Relaxed crystal structures

SrCa3O4 (I4/mmm), relaxed in HSE06:
{"group": "I4/mmm", "cell": {"a": 4.905, "c": 9.764}, "sites": [["Sr", "2a", 0, 0, 0], ["Ca", "2b", 0, 0, 0.5], ["Ca", "4d", 0, 0.5, 0.25], ["O", "4c", 0, 0.5, 0], ["O", "4e", 0, 0, 0.2588]]}
